Relaxed structures: amorphous Si50Ca40P10 oxide

A learned potential made each cell by melting and quenching, and DFT then relaxed it at 0 K.

A cell of the glass, with its volume free (Ca15O63P4Si19), relaxed in r2SCAN+rVV10:
101
Lattice="11.103 0 0 0 11.103 0 0 0 11.103" pbc="T T T"
P 7.739 0.716 0.17
O 1.966 3.538 0.34
O 9.167 0.004 0.432
O 4.252 7.049 0.378
O 7.856 2.154 0.589
Si 2.722 7.409 0.692
Ca 6.026 8.669 0.687
O 0.589 10.575 0.947
O 6.625 11.061 0.947
O 2.632 8.999 1.049
Si 2.224 10.565 1.02
Ca 11.006 5.981 1.101
Si 10.311 0.004 1.62
Si 7.528 6.077 1.64
Ca 3.554 4.425 1.705
O 6.496 4.799 1.925
O 8.986 5.552 1.939
Ca 9.367 3.287 1.978
O 2.354 6.562 2.114
O 2.807 0.373 2.193
O 10.525 1.396 2.344
O 7.094 7.462 2.314
Ca 5.127 0.625 2.548
O 4.974 2.884 2.683
O 0.154 4.396 2.687
O 4.975 9.497 2.726
O 9.762 9.963 2.671
O 0.43 8.071 3.012
Si 6.272 3.695 3.109
Ca 1.446 1.825 3.249
O 7.516 2.64 3.46
Si 1.779 7.286 3.462
O 2.483 3.833 3.599
Ca 7.52 9.089 3.804
Si 10.677 9.232 3.827
Si 1.126 4.607 3.927
O 6.881 0.149 4.055
O 2.928 8.177 4.08
Si 4.211 9.15 4.073
O 0.764 10.296 4.258
O 6.239 4.585 4.47
O 1.332 6.134 4.46
Si 7.45 1.488 4.68
O 5.379 8.361 4.928
O 9.612 8.662 4.858
O 3.544 10.452 4.854
O 0.344 3.952 5.226
O 8.82 4.655 5.228
Si 1.93 10.722 5.338
O 8.9 1.453 5.411
O 1.961 1.22 5.466
Si 7.27 4.996 5.626
O 6.394 2.036 5.831
O 7.051 6.616 5.808
O 4.387 6.053 5.959
Si 10.18 4.437 6.122
Si 5.517 7.208 6.061
O 3.835 3.593 6.462
Ca 4.236 1.228 6.551
O 1.676 9.875 6.652
Ca 9.113 7.691 6.9
Si 9.364 1.633 6.981
O 6.944 4.29 7.045
P 3.701 5.004 7.019
Ca 1.614 2.952 7.102
O 10.187 3.083 7.071
O 2.209 5.305 7.077
O 10.276 5.616 7.183
Si 6.634 2.699 7.353
O 5.498 7.972 7.454
O 5.384 10.669 7.514
O 10.195 0.488 7.608
O 7.751 9.333 7.696
O 8.085 2.17 7.867
O 10.886 8.456 8.042
Si 1.225 9.192 8.06
Si 6.191 9.391 8.071
O 5.47 2.299 8.311
O 4.39 5.284 8.328
O 2.74 1.282 8.365
O 2.369 8.162 8.477
Ca 0.903 6.372 8.669
O 8.003 6.537 8.703
O 0.872 3.981 9.15
Ca 9.306 4.308 9.054
Ca 9.388 10.156 9.129
O 0.997 10.416 9.148
Ca 4.265 7.304 9.222
Si 1.858 0.628 9.509
Ca 5.13 0.496 9.559
O 5.664 9.218 9.626
O 7.513 0.443 9.808
P 8.448 6.949 10.089
O 0.788 1.704 10.172
O 9.805 6.218 10.289
P 0.816 3.257 10.501
O 8.509 8.407 10.464
O 2.867 0.12 10.728
O 1.609 6.813 10.826
O 10.541 3.609 11.078
O 7.361 6.299 11.078

A cell of the glass, with its volume free (Ca15O63P4Si19), relaxed in r2SCAN+rVV10:
101
Lattice="11.0205 0 0 0 11.0205 0 0 0 11.0205" pbc="T T T"
Ca 4.805 2.407 0.037
Ca 1.798 0.127 0.146
P 9.39 7.352 0.18
Ca 7.451 4.349 0.299
O 10.642 1.581 0.505
O 2.958 5.77 0.516
O 10.572 6.584 0.646
O 7.172 2.069 0.744
Si 10.872 3.139 0.927
O 5.315 4.613 0.877
O 10.551 10.067 0.853
O 8.537 8.039 1.183
Ca 1.563 7.531 1.283
O 6.566 10.718 1.5
O 3.337 1.497 1.648
Si 4.052 5.219 1.609
Si 10.369 0.431 1.706
P 7.325 0.957 1.756
O 1.171 3.223 1.847
O 9.591 3.623 1.79
O 8.814 0.694 2.119
O 7.737 5.314 2.335
Si 2.565 2.648 2.47
O 3.252 8.757 2.476
O 0.609 0.598 2.631
O 3.387 4.081 2.613
Ca 4.598 10.664 2.617
O 4.248 6.445 2.721
Si 8.871 4.44 3.012
O 6.692 1.49 3.097
O 1.093 6.57 3.2
Ca 7.595 7.435 3.197
P 4.077 7.881 3.425
O 5.473 8.508 3.544
O 9.898 5.323 3.876
O 2.382 2.255 4.056
O 8.415 3.29 4.104
O 9.94 7.948 4.073
Si 10.879 6.617 4.208
Si 7.055 2.419 4.402
O 5.862 3.532 4.433
O 9.807 10.625 4.413
Ca 2.4 5.376 4.514
O 4.346 0.457 4.655
Ca 0.192 1.233 4.742
O 3.382 7.639 4.746
Si 9.657 9.244 5.132
Si 3.298 1.489 5.263
O 7.619 6.351 5.323
O 8.027 8.929 5.42
O 7.134 1.508 5.68
Si 5.058 3.991 5.749
O 4.262 5.344 5.67
O 0.35 6.24 5.703
O 10.793 3.206 5.945
Ca 6.101 10.443 5.988
O 3.944 2.806 6.059
Ca 9.182 4.885 6.232
O 2.171 0.944 6.268
Si 7.397 7.631 6.251
O 10.539 9.007 6.448
O 5.943 8.123 6.671
O 6.148 4.021 6.999
Ca 4.006 7.176 6.962
O 10.576 0.999 7.071
P 10.449 2.475 7.248
Ca 1.025 10.339 7.386
O 4.879 0.725 7.621
O 8.309 7.3 7.649
O 9.083 2.921 7.742
Ca 0.014 7.266 7.734
O 7.445 10.521 7.831
Ca 7.131 1.782 7.887
O 1.978 8.317 8.046
Ca 2.961 2.452 8.198
O 0.547 3 8.32
O 10.159 5.288 8.312
O 4.12 4.816 8.431
Si 5.713 4.539 8.506
O 4.133 9.391 8.8
O 6.409 5.957 8.874
Si 4.571 10.951 8.979
Si 0.222 4.468 9.116
O 1.564 5.397 9.126
Si 7.515 7.108 9.062
Si 7.256 10.108 9.347
Si 2.928 8.394 9.369
O 6.229 3.373 9.47
O 3.59 6.898 9.469
O 0.251 10.598 9.455
O 6.978 8.513 9.613
O 3.445 0.79 9.779
Si 3.076 5.254 9.845
O 5.951 10.968 9.896
O 9.922 8.342 10.036
O 3.09 3.622 10.224
O 8.581 10.588 10.186
O 8.436 6.427 10.284
Si 10.082 9.99 10.288
O 10.85 4.007 10.61
O 2.299 8.973 10.719

A cell of the glass, with its volume free (Ca15O63P4Si19), relaxed in r2SCAN+rVV10:
101
Lattice="11.1067 0 0 0 11.1067 0 0 0 11.1067" pbc="T T T"
Ca 8.893 3.002 0.218
O 6.886 1.475 0.251
Si 0.518 5.205 0.345
O 3.442 2.009 0.406
O 1.676 4.081 0.51
O 6.972 4.47 0.895
O 10.231 4.706 0.917
O 0.959 6.678 1.07
O 7.078 7.709 1.092
Ca 8.609 6.195 1.198
O 7.393 10.291 1.229
P 0.164 8.038 1.288
Si 7.004 0.709 1.682
O 5.055 5.77 1.897
Ca 3.263 7.837 1.857
O 9.916 7.854 1.866
Si 6.562 8.969 1.869
O 4.984 9.239 1.936
O 1.063 8.941 2.049
P 6.112 4.728 2.136
O 8.421 1.437 2.239
Ca 3.743 2.133 2.603
O 5.863 0.802 2.788
O 5.616 3.486 2.848
O 7.278 5.317 3.089
O 2.767 3.959 3.284
O 7.014 9.057 3.445
O 10.451 0.608 3.519
O 9.657 3.05 3.482
P 9.279 1.512 3.584
O 0.301 5.084 3.616
O 2.539 6.618 3.763
Si 1.92 5.112 3.917
O 2.756 9.227 3.952
Ca 4.836 10.003 4.162
Ca 0.039 9.592 4.274
Si 10.268 4.262 4.413
Ca 6.272 2.263 4.662
Si 7.474 5.488 4.715
O 3.777 0.869 4.821
O 8.346 1.322 4.761
O 9.089 5.28 4.863
Si 2.536 7.948 4.905
O 9.152 8.418 4.931
Si 7.568 8.492 4.872
O 6.909 6.967 5.027
O 6.623 4.431 5.556
O 2.05 4.943 5.577
O 1.069 7.961 5.579
O 10.915 3.548 5.703
Ca 4.377 5.468 5.697
O 3.942 7.709 5.685
O 6.757 9.425 5.934
Si 2.814 0.97 6.102
O 2.092 2.398 6.063
Si 1.29 3.729 6.356
O 1.633 10.983 6.417
O 10.222 10.291 6.497
O 6.262 1.442 6.7
Ca 10.21 7.574 6.773
Ca 8.051 11.077 6.839
Si 0.27 10.954 7.342
O 4.602 3.427 7.395
Ca 5.48 8.055 7.408
O 3.715 0.942 7.492
O 7.725 6.883 7.549
Si 5.066 1.878 7.638
O 10.05 5.449 7.703
O 4.17 5.966 7.825
O 11.008 1.329 7.926
O 1.247 4.137 7.894
Ca 7.837 4.61 8.103
Si 4.495 4.606 8.618
Si 11.064 4.752 8.683
O 9.22 8.417 8.837
O 4.182 9.281 8.806
O 0.453 10.148 8.78
P 8.024 7.448 8.959
O 1.812 7.876 8.994
O 7.595 0.077 9.112
O 5.406 1.578 9.217
O 7.863 2.715 9.301
O 5.923 4.756 9.288
O 10.457 3.408 9.449
O 6.762 8.184 9.413
Si 11.053 1.869 9.482
Si 6.997 1.447 9.686
O 3.4 3.991 9.667
Si 3.276 8.334 9.701
O 1.559 2.008 9.847
Si 1.026 9.051 9.782
Ca 3.553 0.281 9.853
O 0.458 5.68 9.905
O 8.298 6.281 9.942
Ca 8.953 10.085 10.448
O 10.162 1.065 10.538
O 2.358 9.565 10.61
Si 2.561 3.066 10.689
Ca 5.856 6.414 10.791
O 3.822 7.317 10.772
O 11.012 8.642 10.914

A cell of the glass, with its volume free (Ca16O64P4Si19), relaxed in r2SCAN+rVV10:
103
Lattice="11.2657 0 0 0 11.2657 0 0 0 11.2657" pbc="T T T"
Ca 8.613 6.586 0.011
P 10.199 0.434 0.111
O 10.798 6.844 0.106
Si 6.916 3.354 0.223
O 0.024 10.595 0.219
O 8.221 4.261 0.514
Si 3.286 8.892 0.627
O 4.7 8.04 0.8
O 1.846 8.311 0.961
Si 6.165 8.689 1.071
Ca 2.292 0.841 1.193
O 1.303 5.433 1.16
Si 2.504 4.362 1.399
O 9.903 0.885 1.52
O 6.585 2.541 1.635
O 3.595 10.234 1.554
O 7.237 7.627 1.655
O 2.05 2.961 1.98
O 4.406 1.153 2.143
O 6.017 9.868 2.199
O 3.615 5.169 2.351
O 9.217 6.257 2.432
Ca 0.298 7.171 2.444
O 9.538 8.853 2.406
Ca 11.084 10.367 2.547
Ca 9.092 3.996 2.628
Si 4.734 10.808 2.699
Si 5.73 1.901 2.834
Si 8.503 7.654 2.828
O 1.707 0.172 3.38
O 10.753 2.518 3.614
O 6.001 0.484 3.656
P 3.254 5.567 3.836
Ca 7.901 10.456 3.804
O 8.316 1.932 3.865
O 5.585 3.104 3.91
O 1.813 6.017 3.86
O 1.394 8.895 3.88
Ca 1.742 2.308 4.142
O 3.94 10.23 4.065
O 10.024 0.124 4.244
O 7.875 8.146 4.228
Si 2.269 10.186 4.24
P 9.749 1.617 4.285
O 4.239 6.452 4.521
O 3.243 4.166 4.57
O 8.944 4.558 4.843
O 10.456 6.905 4.847
Si 4.48 3.216 5.162
O 3.809 1.791 5.304
Si 9.858 5.612 5.589
Ca 1.257 7.346 5.668
O 9.73 2.013 5.831
Ca 7.413 3.07 5.817
O 2.211 10.364 5.913
Ca 9.197 8.459 6.096
O 1.307 2.755 6.156
O 8.078 10.385 6.164
Ca 4.629 11.262 6.171
O 5.295 3.97 6.293
O 11.183 5.065 6.429
Ca 4.897 6.088 6.809
O 0.052 8.981 6.758
O 8.965 6.292 6.852
Si 0.996 10.224 7.047
O 0.231 0.38 7.09
O 6.576 1.076 7.068
Si 0.682 3.814 7.09
Si 10.376 1.491 7.232
O 2.687 6.734 7.335
Si 7.785 0.054 7.423
O 8.086 4.069 7.67
O 9.078 0.926 8.003
O 10.904 2.845 8.02
P 8.101 5.56 7.994
O 6.776 6.273 7.953
O 1.737 4.398 8.203
O 4.137 10.967 8.327
O 1.638 10.028 8.535
Si 2.462 5.828 8.623
O 7.359 10.47 8.776
Ca 5.647 1.217 9.187
O 3.977 5.459 9.171
O 4.187 2.815 9.293
O 8.871 5.684 9.287
Si 2.956 10.64 9.356
Ca 1.492 2.59 9.75
Ca 9.282 3.339 9.756
O 1.53 6.426 9.826
O 9.173 8.653 9.862
Si 4.338 4.145 10.12
Si 8.12 9.814 10.091
O 2.51 0.636 10.258
O 7.22 2.326 10.309
Ca 0.295 8.667 10.27
O 3.3 9.377 10.332
O 10.691 1.529 10.445
O 0.038 4.255 10.462
O 8.868 11.093 10.806
O 5.658 4.341 11.049
Si 0.538 5.671 10.962
O 6.827 9.352 11.007
O 3.058 4.105 11.164

A cell of the glass, with its volume free (Ca15O63P4Si19), relaxed in r2SCAN+rVV10:
101
Lattice="11.0957 0 0 0 11.0957 0 0 0 11.0957" pbc="T T T"
Ca 4.146 9.071 0.097
Ca 0.794 6.758 0.173
O 3.293 6.848 0.209
O 0.879 0.199 0.525
O 1.639 8.911 0.607
O 9.783 1.777 0.676
O 6.495 10.272 0.79
Si 7.06 8.805 0.883
O 4.783 5.002 1.02
O 5.889 7.713 1.026
O 7.081 2.606 1.155
Ca 4.797 2.724 1.429
O 7.69 5.213 1.405
P 3.678 5.994 1.392
O 2.302 5.208 1.688
O 10.369 7.129 1.729
Ca 7.894 0.552 1.909
O 3.854 10.481 2.087
Si 7.522 3.817 2.173
O 8.098 8.715 2.153
Si 9.629 8.242 2.523
Ca 1.695 10.167 2.606
O 4.013 6.685 2.712
O 0.535 3.671 2.758
Ca 6.306 6.303 2.804
O 10.527 9.596 2.769
O 8.932 3.393 2.937
O 5.502 1.042 3.034
O 3.163 3.047 3.001
Si 2.059 4.194 2.967
O 6.307 3.946 3.258
P 4.577 10.938 3.369
Si 10.281 3.92 3.613
O 0.321 0.635 3.756
O 5.367 9.767 3.986
O 10.227 5.459 4.075
O 9.249 7.859 4.115
Si 10.287 10.639 4.066
O 8.712 10.929 4.074
O 3.506 0.334 4.405
O 2.061 5.085 4.366
O 1.979 8.726 4.38
Ca 4.972 2.723 4.62
Ca 4.065 7.798 4.824
O 6.585 7.005 4.928
O 10.537 3.118 5.017
Si 9.969 6.729 5
Ca 1.679 1.622 5.148
Ca 7.313 9.439 5.126
O 10.811 9.833 5.423
Si 0.95 8.774 5.597
O 8.181 2.079 5.754
O 3.119 3.37 5.821
P 2.646 4.825 5.832
O 0.174 7.303 5.801
O 3.783 5.818 6.068
O 5.579 1.263 6.227
O 8.939 6.35 6.19
Si 9.615 2.654 6.254
Si 7.292 6.492 6.269
O 4.921 8.784 6.711
Si 7.053 1.438 6.776
O 6.845 5.007 6.812
O 1.578 5.054 6.868
O 1.826 9.083 6.93
O 10.572 1.588 6.977
Ca 3.912 10.802 7.066
O 7.621 11.053 7.172
O 1.868 0.744 7.336
O 9.266 3.875 7.302
O 7.145 7.668 7.372
Si 7.705 4.104 7.865
O 7.081 2.583 7.973
Ca 11.006 6.047 8.013
Si 5.735 8.292 8.021
Si 0.66 1.437 8.099
O 1.238 2.931 8.518
Si 2.002 8.89 8.566
Ca 3.404 5.886 8.655
O 8.913 9.436 8.708
Si 7.652 10.469 8.743
O 6.233 9.63 8.843
O 1.764 7.327 8.853
O 5.202 7.144 9.015
O 3.402 9.544 9.011
O 0.828 9.771 9.298
O 7.771 4.629 9.351
O 10.916 1.119 9.463
O 10.153 7.214 9.653
O 7.752 0.539 9.779
P 1.628 3.64 9.847
O 3.11 3.879 9.896
O 0.798 4.901 9.89
Si 9.333 8.52 9.982
Ca 8.245 2.53 10.312
Ca 6.672 6.107 10.628
O 7.91 8.15 10.713
Si 0.609 9.833 10.903
O 1.199 2.694 11.026
Si 0.05 1.483 11.055
O 10.118 9.483 11.076

A cell of the glass, with its volume free (Ca15O63P4Si19), relaxed in r2SCAN+rVV10:
101
Lattice="11.1832 0 0 0 11.1832 0 0 0 11.1832" pbc="T T T"
O 3.393 4.298 0.011
O 8.407 10.556 0.011
O 0.6 7.146 0.063
P 0.156 0.788 0.19
O 1.524 1.405 0.254
O 7.974 4.191 0.402
Ca 9.861 6.109 0.377
Si 4.808 3.638 0.512
Si 7.573 0.601 0.742
O 10.252 1.624 0.806
O 0.226 10.549 0.988
O 6.099 11.057 1.037
O 3.019 7.16 1.183
Si 6.078 9.441 1.214
O 4.476 2.29 1.254
O 7.305 6.493 1.414
O 5.593 4.615 1.545
Si 7.173 4.887 1.714
O 11.046 4.559 1.763
O 4.71 9.016 1.86
Ca 2.406 2.554 1.967
O 7.796 1.348 2.122
O 7.307 9.008 2.201
O 2.248 9.371 2.327
Si 3.393 8.209 2.357
O 9.381 7.265 2.497
Si 0.851 10.118 2.451
Si 7.746 7.502 2.626
Ca 9.426 2.721 2.727
O 7.999 4.465 2.993
Ca 5.54 1.386 3.068
P 0.402 4.986 3.108
O 0.62 6.568 3.224
O 10.983 9.14 3.154
O 1.031 0.268 3.36
O 1.757 4.367 3.451
Si 10.562 7.654 3.561
O 3.338 1.374 3.716
O 3.655 7.525 3.759
O 7.183 7.133 4.063
O 5.588 3.35 4.161
O 10.593 4.603 4.209
Si 2.206 0.584 4.497
O 8.8 10.732 4.851
O 5.925 11.175 4.924
O 9.82 2.081 4.973
Ca 8.606 5.566 5.026
O 10.015 7.418 5.014
Ca 2.584 6.027 5.102
O 2.963 10.358 5.108
Ca 5.378 7.689 5.246
P 5.565 4.116 5.43
O 4.764 5.435 5.444
Si 7.305 10.821 5.592
Si 9.394 0.809 5.802
O 1.572 1.301 5.764
Ca 0.436 3.261 5.785
O 0.938 9.042 5.791
O 6.928 4.44 6.043
P 2.321 9.391 6.215
O 7.25 9.342 6.335
O 3.242 8.164 6.398
O 4.872 3.156 6.53
O 2.376 4.181 6.46
Ca 9.952 9.061 6.472
O 7.857 0.882 6.593
Ca 4.417 0.622 6.728
O 10.302 0.239 7.012
O 0.015 5.325 7.254
O 8.665 6.322 7.326
Si 3.466 3.475 7.383
O 2.439 10.203 7.525
Si 6.556 9.125 7.838
O 5.938 7.631 7.87
O 3.152 2.043 8.016
Si 10.1 6.389 8.013
O 5.362 10.19 7.983
Ca 1.2 0.92 8.061
Ca 6.785 5.391 8.08
O 10.927 2.845 8.162
O 10.69 7.853 8.231
O 3.943 4.575 8.545
Si 0.091 4.341 8.613
Ca 9.102 1.446 8.738
Ca 3.784 8.616 8.712
O 7.83 9.466 8.828
O 7.969 3.532 8.947
O 10.19 5.35 9.383
O 1.46 4.35 9.464
Si 2.933 4.927 9.769
O 10.978 0.309 9.935
O 2.912 6.541 9.86
Ca 11.12 9.039 10.142
Si 7.349 3.26 10.372
O 5.754 3.572 10.362
O 2.279 8.931 10.357
Si 7.965 9.148 10.44
O 7.559 1.66 10.658
O 9.074 8.06 10.693
O 6.419 8.805 10.927
Si 2.145 7.477 11.032
